LiCuIn4As2S4 (P-4m2)

LiCuIn4As2S4 was built from AgIn2AsS2 (I-4m2; itself a constructed crystal) by replacing Ag by Li, then making a 1 + 1 superlattice of Li and Cu (100) planes (on the ordered crystal's own axes).

We optimised the atoms and lattice with plane-wave r2SCAN in VASP, keeping the symmetry. We then ran the hybrid HSE06 (VASP) on the result. For comparison we relaxed it with PBEsol (GPAW).

Computing times, on virtual CPUs of a shared AMD EPYC server
Method | k-points | One run
r2SCAN (VASP) | 6×6×2 | not given
PBEsol (GPAW) | 6×6×2 | 3 min on 2 CPUs
r2SCAN+D3(BJ) (GPAW) | 6×6×2 | 13 min on 8 CPUs
TPSSh (VASP) | 3×3×1 | not given
HSE06 (VASP) | 3×3×1 | not given
One run is the wall time to compute the 12-atom cell from scratch, at fixed geometry with those k-points, plus any analysis of its bands, orbitals and charges, which differs between methods.

The formation energy's elemental references include the S8 molecule. Optical values are for the mean permittivity over polarisations, from direct transitions, broadened by 0.1 eV or more, and lack excitons, local fields and phonons. They have a k-mesh of their own (10×10×4), which can leave them a few per cent off. The onset of absorption is not the band gap. In tests on known crystals, it was typically 23% too low in PBEsol and 8% too low in r2SCAN. For HSE06 they come from the transitions of r2SCAN, all moved by the difference between the direct gaps, which can jump by a few tenths of an eV where that gap changes its k-point or its bands. In tests on transparent crystals, the index at 589 nm was typically 11% too high in PBEsol and 6% too high in r2SCAN, and 3 or 4% off with the hybrid HSE06.

The crystal is tetragonal (P-4m2). Its primitive cell in extended XYZ format, in Å:
12
Lattice="-4.1205 0 0 0 0 -4.1205 0 -16.9947 0" pbc="T T T"
S -2.06 -9.807 0
S 0 -1.127 -2.06
S -2.06 -15.868 0
S 0 -7.187 -2.06
As -2.06 -4.167 0
As 0 -12.827 -2.06
Cu 0 0 0
Li -2.06 -8.497 -2.06
In 0 -5.753 0
In -2.06 -14.408 -2.06
In 0 -11.242 0
In -2.06 -2.587 -2.06

At 0 K, the machine-learned potential PET-OMat-S finds no imaginary vibration in a supercell of 48 atoms.

Property | Method and value
Band gap (eV) | r2SCAN gives 0.19, HSE06 gives 0.94, PBEsol gives 0.00
Formation energy (eV/atom) | r2SCAN gives −0.697, PBEsol gives −0.528
Volume per atom (Å³) | r2SCAN gives 24.05, PBEsol gives 23.68
Onset of strong absorption (10 per μm), in eV | r2SCAN gives 2.35
Reflectance at 589 nm (%) | r2SCAN gives 24.7, HSE06 gives 24.3, PBEsol gives 29.1

The r2SCAN gap is so narrow that the bands may be crossed or inverted.